Computed properties of Ba2Au6Tl5In (Pm)

This crystal was derived from BaAu3In3 (Pmmn; itself a constructed crystal) by replacing 83.3% of the In by Tl in an ordered pattern.

Method
r2SCAN: meta-GGA DFT (our DFT code), gave the structure
PBEsol: plane-wave DFT (our DFT code), relaxed for itself
SevenNet-l3i5: machine-learned potential, relaxed for itself

Computing times, on virtual CPUs of a shared AMD EPYC server
Method | k-points | One run
r2SCAN (our DFT code) | 7×4×4 | 2.7 min on 2 CPUs
PBEsol (our DFT code) | 7×4×4 | 3 min on 1 CPU
r2SCAN+D3(BJ)-ATM (our DFT code) | 7×4×4 | 80 s on 2 CPUs
TM (VASP) | 7×4×4 | not given
SevenNet-l3i5 | n/a | under 1 s on 1 CPU
One run is the wall time to compute the 14-atom cell from scratch, at fixed geometry with those k-points, plus any analysis of its bands, orbitals and charges, which differs between methods.

r2SCAN: This metal's shear constants change too much with the k-mesh or smearing to give. The density of states is a broadened average over interpolated bands, and can be 20% or more from the value at the Fermi level itself.

Structure
The crystal is monoclinic (Pm). Its primitive cell in extended XYZ format, in Å:
14
Lattice="4.7298 0 0 0 8.184 -0.0386 0 -0.0457 9.4385" pbc="T T T"
Tl 0 4.11 1.267
Tl 2.365 -0.027 8.105
Tl 0 6.527 5.748
Tl 2.365 5.669 3.576
Tl 0 1.593 5.849
In 2.365 2.494 3.643
Ba 0 8.156 2.144
Ba 2.365 4.052 7.287
Au 0 3.98 4.218
Au 2.365 0.055 5.055
Au 0 6.23 8.583
Au 2.365 6.039 0.739
Au 0 1.891 8.689
Au 2.365 2.109 0.915

Properties
Formation energy (eV/atom): r2SCAN gives −0.411, PBEsol gives −0.352, SevenNet-l3i5 gives −0.356
Volume per atom (Å³): r2SCAN gives 26.10, PBEsol gives 24.98, SevenNet-l3i5 gives 27.77
Bulk modulus (GPa): r2SCAN gives 50, PBEsol gives 59, SevenNet-l3i5 gives 34
Density of states within 0.4 eV of E_F (states/eV per atom): r2SCAN gives 0.38, PBEsol gives 0.39

It has no band gap in r2SCAN.

Stability
At 0 K, PBEsol finds no imaginary vibration at the zone centre.